Relaxed structures from a DFT study of these cases:
- (cyclopentadienyl)tris(dimethylamido)hafnium adsorbed on a full inhibitor layer of CF3COOH (bound by CF3COOH → C2O2F3* + ½ H2; 6.1 per nm²) on bare Cu(111)
- the reaction [C2F3O2]* + HfCp(NMe2)3 → NMe2* + [C2F3O2]Hf(C5H5)(NMe2)2* (HfCp(NMe2)3 = (cyclopentadienyl)tris(dimethylamido)hafnium) at a full inhibitor layer of CF3COOH (bound by CF3COOH → C2O2F3* + ½ H2; 6.1 per nm²) on bare Cu(111)
- the reaction HfCp(NMe2)3 → C11H22HfN3* + H* (by C-H scission; HfCp(NMe2)3 = (cyclopentadienyl)tris(dimethylamido)hafnium) at a full inhibitor layer of CF3COOH (bound by CF3COOH → C2O2F3* + ½ H2; 6.1 per nm²) on bare Cu(111)
- the reaction HfCp(NMe2)3 → Hf(C5H5)(NMe2)2* + NMe2* (HfCp(NMe2)3 = (cyclopentadienyl)tris(dimethylamido)hafnium) at a full inhibitor layer of CF3COOH (bound by CF3COOH → C2O2F3* + ½ H2; 6.1 per nm²) on bare Cu(111)
- (cyclopentadienyl)tris(dimethylamido)hafnium adsorbed on a full inhibitor layer of CF3COOH (bound by CF3COOH → C2O2F3* + ½ H2; 6.1 per nm²), less one molecule per cell, on bare Cu(111)
- the reaction HfCp(NMe2)3 → C11H22HfN3* + H* (by C-H scission; HfCp(NMe2)3 = (cyclopentadienyl)tris(dimethylamido)hafnium) at a full inhibitor layer of CF3COOH (bound by CF3COOH → C2O2F3* + ½ H2; 6.1 per nm²), less one molecule per cell, on bare Cu(111)
- the reaction HfCp(NMe2)3 → Hf(C5H5)(NMe2)2* + NMe2* (HfCp(NMe2)3 = (cyclopentadienyl)tris(dimethylamido)hafnium) at a full inhibitor layer of CF3COOH (bound by CF3COOH → C2O2F3* + ½ H2; 6.1 per nm²), less one molecule per cell, on bare Cu(111)
- the reaction [C2F3O2]* + HfCp(NMe2)3 → NMe2* + [C2F3O2]Hf(C5H5)(NMe2)2* (HfCp(NMe2)3 = (cyclopentadienyl)tris(dimethylamido)hafnium) at a full inhibitor layer of CF3COOH (bound by CF3COOH → C2O2F3* + ½ H2; 6.1 per nm²), less one molecule per cell, on bare Cu(111)

They can include metastable forms and reference structures, such as a clean host or a free molecule. Learned potentials proposed many of the starting structures, and made any amorphous part.

A slab (C29Cu108F27H23HfN3O18), relaxed in r2SCAN+rVV10 with the first 54 atoms held:
209
Lattice="13.0813 0 0 -6.5407 11.3288 0 0 0 32.5" pbc="T T F"
Cu 2.907 0 6
Cu 7.267 0 6
Cu 11.628 0 6
Cu 0.727 1.259 6
Cu 5.087 1.259 6
Cu 9.448 1.259 6
Cu -1.454 2.518 6
Cu 2.907 2.518 6
Cu 7.267 2.518 6
Cu 0.727 3.776 6
Cu 5.087 3.776 6
Cu 9.448 3.776 6
Cu -1.454 5.035 6
Cu 2.907 5.035 6
Cu 7.267 5.035 6
Cu -3.634 6.294 6
Cu 0.727 6.294 6
Cu 5.087 6.294 6
Cu -1.454 7.553 6
Cu 2.907 7.553 6
Cu 7.267 7.553 6
Cu -3.634 8.811 6
Cu 0.727 8.811 6
Cu 5.087 8.811 6
Cu -5.814 10.07 6
Cu -1.453 10.07 6
Cu 2.907 10.07 6
Cu 1.454 0 8.056
Cu 5.814 0 8.056
Cu 10.174 0 8.056
Cu -0.727 1.259 8.056
Cu 3.634 1.259 8.056
Cu 7.994 1.259 8.056
Cu 1.454 2.518 8.056
Cu 5.814 2.518 8.056
Cu 10.174 2.518 8.056
Cu -0.727 3.776 8.056
Cu 3.634 3.776 8.056
Cu 7.994 3.776 8.056
Cu -2.907 5.035 8.056
Cu 1.454 5.035 8.056
Cu 5.814 5.035 8.056
Cu -0.727 6.294 8.056
Cu 3.634 6.294 8.056
Cu 7.994 6.294 8.056
Cu -2.907 7.553 8.056
Cu 1.454 7.553 8.056
Cu 5.814 7.553 8.056
Cu -5.087 8.811 8.056
Cu -0.727 8.811 8.056
Cu 3.634 8.811 8.056
Cu -2.907 10.07 8.056
Cu 1.454 10.07 8.056
Cu 5.814 10.07 8.056
Cu 8.712 0.01 10.122
Cu 6.545 1.24 10.107
Cu 2.153 1.264 10.116
Cu 10.873 1.25 10.114
Cu -0.021 2.484 10.121
Cu 4.344 2.481 10.09
Cu 8.728 2.482 10.087
Cu 10.88 3.739 10.102
Cu 2.194 3.766 10.122
Cu 6.549 3.755 10.079
Cu 0.006 5.034 10.086
Cu 4.347 5.035 10.113
Cu 8.713 5.015 10.136
Cu -2.2 6.276 10.081
Cu 6.533 6.261 10.088
Cu -4.347 7.529 10.114
Cu 0.007 7.541 10.103
Cu 4.334 7.537 10.083
Cu -2.195 8.821 10.11
Cu 2.153 8.779 10.133
Cu 6.534 8.801 10.081
Cu -4.391 10.021 10.128
Cu 0.01 10.061 10.141
Cu 4.342 10.071 10.073
Cu -2.196 11.311 10.065
Cu 6.537 11.318 10.126
Cu 2.184 6.275 10.175
Cu 5.098 3.734 12.039
Cu -1.48 7.529 12.045
Cu 7.262 7.542 12.047
Cu -3.674 11.294 12.038
Cu 5.081 1.228 12.099
Cu -1.452 2.514 12.132
Cu 7.28 2.482 12.085
Cu 9.444 3.708 12.119
Cu 0.724 3.756 12.07
Cu -1.475 5.009 12.059
Cu 7.206 5.028 12.147
Cu 5.086 6.308 12.107
Cu 5.064 8.837 12.05
Cu -1.499 10.06 12.118
Cu 2.909 10.06 12.071
Cu 5.028 11.314 12.088
Cu 7.35 0.016 12.161
Cu 0.716 1.228 12.203
Cu 2.92 2.474 12.173
Cu 2.925 4.994 12.223
Cu 9.441 6.246 12.181
Cu 0.691 6.256 12.163
Cu 2.901 7.572 12.198
Cu -3.638 8.782 12.229
Cu 0.687 8.812 12.211
Cu 7.219 10.024 12.196
O 8.455 2.964 13.812
O -1.606 11.18 13.868
O 11.264 2.033 13.976
O 5.359 6.942 13.985
O 7.135 0.2 14.135
O 3.27 2.521 14.132
O 7.038 4.681 14.144
O 0.615 6.395 14.116
O 0.854 1.004 14.182
O 3.183 4.771 14.205
O 9.365 6.321 14.159
O 3.221 7.619 14.169
O -3.493 8.563 14.227
O 0.326 8.625 14.194
O 7.143 10.094 14.184
C 7.798 3.784 14.531
F -1.553 4.722 14.633
C 4.33 7.278 14.623
C -0.547 11.293 14.559
C 3.278 3.631 14.71
C -3.678 7.437 14.733
C 0.438 7.484 14.698
C -5.726 11.204 14.721
F 0.414 3.779 14.765
C 11.626 2.387 15.122
F 4.402 10.608 15.187
C -0.832 3.787 15.282
F 2.419 9.83 15.46
F 9.297 0.619 15.694
C 3.271 10.74 15.903
O 11.567 1.683 16.139
C 7.973 3.587 16.05
C -0.779 11.154 16.08
C 3.488 3.576 16.241
C 4.493 7.28 16.158
C -4.004 7.384 16.246
C 0.225 7.354 16.223
C -5.352 11.165 16.22
F -1.47 10.047 16.34
F -4.029 10.983 16.306
F 7.422 2.426 16.433
F 9.286 3.531 16.355
F -1.102 7.187 16.433
F 7.741 7.378 16.378
F 5.054 0.873 16.517
F 4.81 3.577 16.495
F 5.144 8.396 16.549
F -0.744 4.155 16.555
F 5.21 6.235 16.563
F 0.844 6.287 16.722
F 2.964 2.48 16.776
F 7.421 4.559 16.758
F -3.532 6.263 16.81
F 3.316 7.258 16.771
F 0.361 11.115 16.777
F 0.898 0.976 16.853
F 2.945 4.628 16.854
F -3.524 8.419 16.922
F 0.618 8.419 16.907
F 7.12 10.17 16.869
C 3.528 10.524 17.409
Cu 11.153 1.954 17.981
O 2.914 9.626 18.005
O 4.356 11.251 18.057
H -0.163 0.727 18.996
H 9.42 4.757 18.99
H 5.796 6.635 19.049
H 8.773 3.116 19.161
N 10.864 3.243 19.199
H -1.176 5.064 19.236
H 3.495 6.185 19.159
H 7.997 0.479 19.475
H -0.18 3.62 19.505
C 9.566 3.787 19.49
C -1.153 4.067 19.705
H -5.327 11.232 19.717
H 6.487 8.079 19.797
C 0.207 0.294 19.925
H 2.37 7.309 19.914
C 5.716 7.317 19.904
Hf 4.011 9.912 19.94
C 3.373 6.885 19.993
N 4.392 7.921 19.954
H 0.879 9.285 20.123
C 1.878 11.262 20.308
N 5.869 10.585 20.408
H 9.449 3.97 20.57
H 0.314 1.105 20.662
C 1.562 9.927 20.658
H -1.258 4.225 20.79
H 5.923 6.73 20.813
H 3.431 6.302 20.925
C 9.377 0.417 21.226
H 9.846 1.389 21.204
H 7.374 9.616 21.528
C 6.374 10.052 21.663
C 2.346 9.573 21.776
H 5.73 9.255 22.049
C 3.14 10.698 22.126
H 2.349 8.616 22.276
H 6.453 10.832 22.436
H 3.846 10.748 22.94

A slab (C29Cu108F27H23HfN3O18), relaxed in r2SCAN+rVV10 with the first 54 atoms held:
209
Lattice="13.0813 0 0 -6.5407 11.3288 0 0 0 32.5" pbc="T T F"
Cu 2.907 0 6
Cu 7.267 0 6
Cu 11.628 0 6
Cu 0.727 1.259 6
Cu 5.087 1.259 6
Cu 9.448 1.259 6
Cu -1.454 2.518 6
Cu 2.907 2.518 6
Cu 7.267 2.518 6
Cu 0.727 3.776 6
Cu 5.087 3.776 6
Cu 9.448 3.776 6
Cu -1.454 5.035 6
Cu 2.907 5.035 6
Cu 7.267 5.035 6
Cu -3.634 6.294 6
Cu 0.727 6.294 6
Cu 5.087 6.294 6
Cu -1.454 7.553 6
Cu 2.907 7.553 6
Cu 7.267 7.553 6
Cu -3.634 8.811 6
Cu 0.727 8.811 6
Cu 5.087 8.811 6
Cu -5.814 10.07 6
Cu -1.453 10.07 6
Cu 2.907 10.07 6
Cu 1.454 0 8.056
Cu 5.814 0 8.056
Cu 10.174 0 8.056
Cu -0.727 1.259 8.056
Cu 3.634 1.259 8.056
Cu 7.994 1.259 8.056
Cu 1.454 2.518 8.056
Cu 5.814 2.518 8.056
Cu 10.174 2.518 8.056
Cu -0.727 3.776 8.056
Cu 3.634 3.776 8.056
Cu 7.994 3.776 8.056
Cu -2.907 5.035 8.056
Cu 1.454 5.035 8.056
Cu 5.814 5.035 8.056
Cu -0.727 6.294 8.056
Cu 3.634 6.294 8.056
Cu 7.994 6.294 8.056
Cu -2.907 7.553 8.056
Cu 1.454 7.553 8.056
Cu 5.814 7.553 8.056
Cu -5.087 8.811 8.056
Cu -0.727 8.811 8.056
Cu 3.634 8.811 8.056
Cu -2.907 10.07 8.056
Cu 1.454 10.07 8.056
Cu 5.814 10.07 8.056
Cu 8.722 0.008 10.105
Cu 10.874 1.241 10.123
Cu 2.154 1.268 10.113
Cu 6.546 1.254 10.108
Cu -0.034 2.476 10.129
Cu 4.342 2.484 10.094
Cu 8.723 2.478 10.099
Cu 10.87 3.723 10.109
Cu 2.184 3.764 10.119
Cu 6.546 3.764 10.081
Cu -0.006 5.026 10.068
Cu 4.336 5.037 10.106
Cu 8.712 5.016 10.137
Cu -2.191 6.286 10.093
Cu 6.527 6.265 10.09
Cu -4.341 7.528 10.106
Cu 4.329 7.543 10.09
Cu 0.001 7.559 10.098
Cu -2.177 8.808 10.14
Cu 2.157 8.792 10.116
Cu 6.531 8.799 10.091
Cu -4.383 10.018 10.121
Cu 0.011 10.087 10.126
Cu 4.361 10.052 10.09
Cu -2.193 11.315 10.063
Cu 6.545 11.313 10.118
Cu 2.175 6.281 10.162
Cu 5.078 3.759 12.037
Cu -1.489 4.958 12.041
Cu 7.29 7.535 12.036
Cu -3.663 11.302 12.028
Cu 7.406 0.083 12.147
Cu 5.087 1.252 12.108
Cu 7.262 2.531 12.095
Cu 9.435 3.715 12.134
Cu 0.698 3.758 12.064
Cu 0.68 6.246 12.118
Cu 5.049 6.295 12.102
Cu -1.441 7.522 12.113
Cu 5.067 8.801 12.114
Cu -1.478 10.089 12.118
Cu 2.935 10.075 12.063
Cu 5.056 11.292 12.086
Cu 0.722 1.224 12.186
Cu 2.912 2.494 12.174
Cu 11.605 2.477 12.184
Cu 2.884 5.02 12.219
Cu 7.189 5.057 12.156
Cu 9.451 6.242 12.171
Cu 2.83 7.577 12.191
Cu -3.611 8.788 12.217
Cu 0.712 8.894 12.159
Cu 7.24 10.015 12.183
O 5.044 0.016 13.843
O 8.458 3.055 13.838
O -0.447 6.817 13.884
O 5.231 7.389 13.861
O 11.244 1.9 14.035
O 7.254 0.298 14.141
O 3.253 2.595 14.133
O 0.885 0.995 14.16
O 3.102 4.843 14.212
O 7.044 4.776 14.168
O -3.624 6.31 14.155
O 3.031 7.66 14.22
O -3.415 8.556 14.212
O 0.481 8.836 14.184
O 7.17 10.083 14.177
C 6.105 0.072 14.545
F 0.285 3.678 14.545
C 7.791 3.867 14.555
C 4.199 7.495 14.596
C 0.079 7.735 14.584
C 3.236 3.703 14.711
C -3.594 7.428 14.72
C -5.697 11.196 14.702
C 11.559 2.203 15.208
F -1.578 4.566 15.214
C -0.747 3.538 15.409
C -0.686 11.162 16.048
C 7.926 3.621 16.072
C 0.216 7.378 16.077
C 4.511 7.452 16.104
O 11.266 1.549 16.227
C 3.476 3.645 16.236
F 0.894 6.234 16.205
C -3.942 7.394 16.225
F -1.363 10.018 16.221
C -5.344 11.191 16.203
F 7.8 7.393 16.329
F -4.016 11.09 16.329
F 7.36 2.449 16.393
F 9.221 3.551 16.419
F 5.201 6.351 16.407
F 5.271 8.515 16.412
F 5.11 0.827 16.549
F 4.799 3.608 16.467
F -0.22 3.646 16.633
F -1.006 7.188 16.609
F 3.18 10.348 16.625
F 0.442 11.092 16.744
F 0.808 0.989 16.808
F 2.934 2.55 16.77
F 7.352 4.575 16.796
F -3.488 6.285 16.824
F 0.83 8.321 16.775
F 7.173 10.164 16.844
F 2.971 4.702 16.87
F 3.416 7.491 16.856
F -3.476 8.446 16.895
C 3.115 10.644 17.915
F 9.178 0.571 18.046
Cu 11.299 2.108 18.103
F 2.26 9.82 18.518
H 7.355 8.641 18.616
C 4.49 10.55 18.612
H -3.171 10.891 18.729
O 11.736 0.258 18.755
H 2.085 1.616 18.814
H -1.426 5.535 18.763
H 9.256 4.846 18.96
H 6.783 7.031 19.049
N 10.936 3.589 19.067
H -0.183 4.323 19.116
O 4.836 9.459 19.113
H 8.9 3.134 19.261
H 8.491 7.487 19.293
C -1.199 4.633 19.353
C 7.454 7.841 19.363
C 9.603 3.938 19.477
C 1.61 1.281 19.74
C -3.609 10.628 19.7
H 0.598 1.7 19.758
H -3.606 9.543 19.791
N -4.957 11.159 19.825
H -1.247 4.93 20.412
Hf 6.465 10.183 20.463
H -2.948 11.036 20.48
H 2.174 1.722 20.577
H 9.57 4.158 20.557
N 7.14 8.317 20.706
H 11.58 1.511 21.314
H 6.649 6.41 21.45
H 3.49 10.652 21.514
H 8.328 6.903 21.708
C 7.292 7.27 21.683
C 11.843 0.591 21.819
C 4.486 10.763 21.917
C -0.01 0.315 22.458
H 0.83 0.987 22.54
C 5.208 9.775 22.616
H 7.037 7.627 22.68
H 4.867 8.773 22.827
C 6.481 10.311 22.936
H 7.276 9.801 23.457

A slab (C18Cu108F27O18), relaxed in r2SCAN+rVV10 with the first 54 atoms held:
171
Lattice="13.0813 0 0 -6.5407 11.3288 0 0 0 25" pbc="T T F"
Cu 2.907 0 6
Cu 7.267 0 6
Cu 11.628 0 6
Cu 0.727 1.259 6
Cu 5.087 1.259 6
Cu 9.448 1.259 6
Cu -1.454 2.518 6
Cu 2.907 2.518 6
Cu 7.267 2.518 6
Cu 0.727 3.776 6
Cu 5.087 3.776 6
Cu 9.448 3.776 6
Cu -1.454 5.035 6
Cu 2.907 5.035 6
Cu 7.267 5.035 6
Cu -3.634 6.294 6
Cu 0.727 6.294 6
Cu 5.087 6.294 6
Cu -1.454 7.553 6
Cu 2.907 7.553 6
Cu 7.267 7.553 6
Cu -3.634 8.811 6
Cu 0.727 8.811 6
Cu 5.087 8.811 6
Cu -5.814 10.07 6
Cu -1.453 10.07 6
Cu 2.907 10.07 6
Cu 1.454 0 8.056
Cu 5.814 0 8.056
Cu 10.174 0 8.056
Cu -0.727 1.259 8.056
Cu 3.634 1.259 8.056
Cu 7.994 1.259 8.056
Cu 1.454 2.518 8.056
Cu 5.814 2.518 8.056
Cu 10.174 2.518 8.056
Cu -0.727 3.776 8.056
Cu 3.634 3.776 8.056
Cu 7.994 3.776 8.056
Cu -2.907 5.035 8.056
Cu 1.454 5.035 8.056
Cu 5.814 5.035 8.056
Cu -0.727 6.294 8.056
Cu 3.634 6.294 8.056
Cu 7.994 6.294 8.056
Cu -2.907 7.553 8.056
Cu 1.454 7.553 8.056
Cu 5.814 7.553 8.056
Cu -5.087 8.811 8.056
Cu -0.727 8.811 8.056
Cu 3.634 8.811 8.056
Cu -2.907 10.07 8.056
Cu 1.454 10.07 8.056
Cu 5.814 10.07 8.056
Cu 8.724 0.005 10.105
Cu 10.877 1.235 10.096
Cu 2.16 1.263 10.11
Cu 6.548 1.251 10.109
Cu -0.009 2.482 10.1
Cu 4.349 2.481 10.097
Cu 8.727 2.477 10.097
Cu 10.867 3.743 10.088
Cu 2.194 3.763 10.114
Cu 6.547 3.761 10.086
Cu -0.005 5.028 10.071
Cu 4.338 5.037 10.113
Cu 8.709 5.018 10.133
Cu -2.193 6.29 10.091
Cu 6.526 6.264 10.096
Cu -4.348 7.532 10.105
Cu 4.329 7.545 10.092
Cu -0.003 7.555 10.103
Cu -2.181 8.81 10.143
Cu 2.153 8.788 10.11
Cu 6.526 8.798 10.092
Cu -4.391 10.023 10.124
Cu 0.01 10.082 10.129
Cu 4.368 10.062 10.117
Cu -2.193 11.312 10.069
Cu 6.525 11.316 10.143
Cu 2.172 6.276 10.163
Cu 5.082 3.758 12.048
Cu -1.484 4.969 12.048
Cu 7.283 7.532 12.043
Cu -3.665 11.299 12.038
Cu 7.4 0.07 12.144
Cu 5.092 1.249 12.118
Cu -1.44 2.535 12.069
Cu 7.271 2.519 12.098
Cu 9.435 3.717 12.128
Cu 0.713 3.76 12.065
Cu 0.675 6.24 12.13
Cu 5.051 6.292 12.113
Cu -1.454 7.523 12.118
Cu 5.057 8.801 12.13
Cu 2.907 10.048 12.062
Cu -1.484 10.085 12.13
Cu 0.74 1.231 12.181
Cu 2.921 2.494 12.168
Cu 2.883 5.016 12.227
Cu 7.192 5.051 12.164
Cu 9.446 6.245 12.156
Cu 2.823 7.565 12.177
Cu -3.625 8.792 12.218
Cu 0.696 8.875 12.17
Cu 7.219 10.017 12.179
Cu 4.994 11.323 12.166
O 11.166 1.506 13.662
O 5.054 0.009 13.829
O 8.494 3.026 13.827
O 5.214 7.466 13.847
O -0.457 6.749 13.861
O 7.266 0.253 14.124
O 0.929 0.929 14.126
O 3.245 2.585 14.11
O -3.629 6.31 14.115
O 7.078 4.743 14.153
O 3.021 4.823 14.209
O 3.005 7.653 14.18
O -3.457 8.554 14.193
O 0.454 8.77 14.181
O 7.113 10.038 14.166
C 6.116 0.039 14.539
C 7.811 3.825 14.552
C 4.171 7.524 14.58
C 0.055 7.668 14.582
C 3.184 3.684 14.708
C -3.627 7.421 14.699
C -5.712 11.143 14.691
F -2.01 4.061 14.837
C 11.311 1.679 14.912
F 0.001 3.296 14.938
C -1.256 3.083 15.367
O 11.08 0.794 15.742
C -0.672 11.105 16.041
C 7.857 3.529 16.069
C 0.155 7.303 16.079
C 4.439 7.455 16.098
C 3.416 3.613 16.236
F 0.807 6.143 16.198
C -3.998 7.365 16.201
F -1.341 9.952 16.177
C -5.401 11.16 16.208
F 7.18 2.393 16.291
F 7.741 7.39 16.266
F 4.743 3.583 16.444
F 5.203 6.397 16.371
F -4.077 11.116 16.363
F 5.111 0.751 16.546
F 9.115 3.333 16.484
F 5.094 8.566 16.465
F -1.082 7.133 16.567
F -1.268 3.196 16.685
F 0.461 11.031 16.719
F 0.683 0.961 16.775
F 2.883 2.513 16.752
F 7.316 4.499 16.779
F -3.576 6.234 16.764
F 3.318 7.373 16.791
F 0.773 8.231 16.783
F 7.134 10.133 16.846
F 2.913 4.667 16.865
F -3.522 8.396 16.882
Cu 11.029 0.572 17.562
F 2.887 10.099 17.755
C 2.728 9.901 19.108
O 11.004 0.266 19.328
F 2.824 8.593 19.316
F 1.483 10.287 19.4
C 3.77 10.696 19.95
O 3.831 10.431 21.125

A slab (C29Cu108F27H23HfN3O18, net moment 1 μB), relaxed in r2SCAN+rVV10 with the first 54 atoms held:
209
Lattice="13.0813 0 0 -6.5407 11.3288 0 0 0 32.5" pbc="T T F"
Cu 2.907 0 6
Cu 7.267 0 6
Cu 11.628 0 6
Cu 0.727 1.259 6
Cu 5.087 1.259 6
Cu 9.448 1.259 6
Cu -1.454 2.518 6
Cu 2.907 2.518 6
Cu 7.267 2.518 6
Cu 0.727 3.776 6
Cu 5.087 3.776 6
Cu 9.448 3.776 6
Cu -1.454 5.035 6
Cu 2.907 5.035 6
Cu 7.267 5.035 6
Cu -3.634 6.294 6
Cu 0.727 6.294 6
Cu 5.087 6.294 6
Cu -1.454 7.553 6
Cu 2.907 7.553 6
Cu 7.267 7.553 6
Cu -3.634 8.811 6
Cu 0.727 8.811 6
Cu 5.087 8.811 6
Cu -5.814 10.07 6
Cu -1.453 10.07 6
Cu 2.907 10.07 6
Cu 1.454 0 8.056
Cu 5.814 0 8.056
Cu 10.174 0 8.056
Cu -0.727 1.259 8.056
Cu 3.634 1.259 8.056
Cu 7.994 1.259 8.056
Cu 1.454 2.518 8.056
Cu 5.814 2.518 8.056
Cu 10.174 2.518 8.056
Cu -0.727 3.776 8.056
Cu 3.634 3.776 8.056
Cu 7.994 3.776 8.056
Cu -2.907 5.035 8.056
Cu 1.454 5.035 8.056
Cu 5.814 5.035 8.056
Cu -0.727 6.294 8.056
Cu 3.634 6.294 8.056
Cu 7.994 6.294 8.056
Cu -2.907 7.553 8.056
Cu 1.454 7.553 8.056
Cu 5.814 7.553 8.056
Cu -5.087 8.811 8.056
Cu -0.727 8.811 8.056
Cu 3.634 8.811 8.056
Cu -2.907 10.07 8.056
Cu 1.454 10.07 8.056
Cu 5.814 10.07 8.056
Cu 8.722 0.008 10.105
Cu 10.874 1.241 10.122
Cu 2.154 1.268 10.113
Cu 6.546 1.254 10.108
Cu -0.034 2.476 10.128
Cu 4.342 2.483 10.094
Cu 8.723 2.478 10.098
Cu 10.87 3.723 10.108
Cu 2.185 3.764 10.119
Cu 6.546 3.764 10.08
Cu -0.006 5.026 10.068
Cu 4.336 5.037 10.106
Cu 8.712 5.016 10.137
Cu -2.191 6.286 10.093
Cu 6.527 6.265 10.09
Cu -4.341 7.528 10.106
Cu 4.329 7.543 10.089
Cu 0.001 7.559 10.098
Cu -2.177 8.808 10.14
Cu 2.157 8.792 10.116
Cu 6.531 8.799 10.09
Cu -4.383 10.018 10.122
Cu 0.011 10.087 10.126
Cu 4.361 10.052 10.089
Cu -2.193 11.315 10.063
Cu 6.545 11.313 10.118
Cu 2.175 6.281 10.162
Cu 5.078 3.759 12.037
Cu -1.489 4.958 12.04
Cu 7.29 7.534 12.036
Cu -3.663 11.301 12.028
Cu 7.406 0.083 12.148
Cu 5.087 1.252 12.108
Cu 7.262 2.531 12.094
Cu 9.434 3.715 12.132
Cu 0.698 3.758 12.063
Cu 0.68 6.246 12.118
Cu 5.049 6.295 12.102
Cu -1.441 7.522 12.113
Cu 5.067 8.801 12.113
Cu -1.478 10.089 12.118
Cu 2.935 10.074 12.063
Cu 5.056 11.292 12.085
Cu 0.722 1.224 12.187
Cu 2.912 2.493 12.174
Cu 11.605 2.477 12.182
Cu 2.884 5.02 12.22
Cu 7.188 5.057 12.156
Cu 9.451 6.242 12.172
Cu 2.83 7.577 12.192
Cu -3.611 8.787 12.218
Cu 0.712 8.893 12.16
Cu 7.24 10.015 12.184
O 5.044 0.017 13.846
O 8.461 3.056 13.84
O -0.449 6.817 13.887
O 5.231 7.381 13.865
O 11.242 1.9 14.034
O 7.255 0.298 14.143
O 3.251 2.594 14.136
O 0.881 0.995 14.163
O 3.101 4.842 14.214
O 7.045 4.776 14.169
O -3.623 6.31 14.157
O 3.031 7.66 14.222
O -3.416 8.556 14.215
O 0.481 8.836 14.187
O 7.172 10.083 14.18
C 6.106 0.072 14.546
F 0.284 3.678 14.548
C 7.793 3.867 14.556
C 4.199 7.491 14.598
C 0.079 7.735 14.586
C 3.235 3.702 14.713
C -3.594 7.428 14.722
C -5.698 11.197 14.704
C 11.557 2.201 15.207
F -1.579 4.565 15.216
C -0.749 3.537 15.408
C -0.685 11.161 16.049
C 7.926 3.621 16.073
C 0.218 7.378 16.079
C 4.511 7.452 16.106
O 11.264 1.548 16.226
C 3.476 3.644 16.238
F 0.896 6.234 16.208
C -3.942 7.394 16.227
F -1.361 10.018 16.224
C -5.346 11.191 16.206
F 7.801 7.392 16.333
F -4.018 11.091 16.333
F 7.361 2.449 16.395
F 9.221 3.551 16.421
F 5.201 6.351 16.413
F 5.27 8.515 16.413
F 4.799 3.607 16.469
F 5.111 0.826 16.552
F -0.222 3.643 16.635
F -1.004 7.187 16.613
F 3.179 10.349 16.631
F 0.444 11.092 16.745
F 0.807 0.99 16.812
F 2.934 2.549 16.774
F 7.353 4.575 16.798
F -3.487 6.285 16.828
F 0.831 8.321 16.777
F 7.171 10.165 16.848
F 2.971 4.702 16.872
F 3.416 7.491 16.859
F -3.475 8.446 16.897
C 3.115 10.645 17.92
F 9.179 0.573 18.051
Cu 11.299 2.104 18.099
F 2.26 9.823 18.525
H 7.357 8.64 18.616
C 4.491 10.552 18.616
H -1.433 5.535 18.749
H -3.169 10.888 18.731
O 11.734 0.262 18.764
H 2.089 1.611 18.817
H 9.253 4.845 18.946
N 10.932 3.591 19.048
H 6.784 7.029 19.045
H -0.185 4.327 19.101
O 4.839 9.46 19.113
H 8.894 3.133 19.24
C -1.201 4.638 19.339
H 8.493 7.485 19.29
C 7.455 7.838 19.361
C 9.594 3.937 19.462
C 1.613 1.277 19.743
C -3.607 10.623 19.701
H 0.601 1.695 19.759
H -3.605 9.538 19.789
N -4.954 11.154 19.828
H -1.251 4.924 20.399
H 9.567 4.147 20.542
Hf 6.467 10.178 20.465
H -2.946 11.029 20.482
H 2.176 1.718 20.581
N 7.141 8.311 20.705
H 11.582 1.503 21.32
H 6.648 6.404 21.445
H 3.493 10.644 21.515
H 8.327 6.894 21.706
C 7.292 7.263 21.681
C 11.846 0.584 21.824
C 4.488 10.755 21.92
C -0.007 0.306 22.463
H 0.832 0.979 22.546
C 5.21 9.766 22.618
H 7.036 7.618 22.678
H 4.87 8.764 22.826
C 6.483 10.302 22.938
H 7.279 9.791 23.459
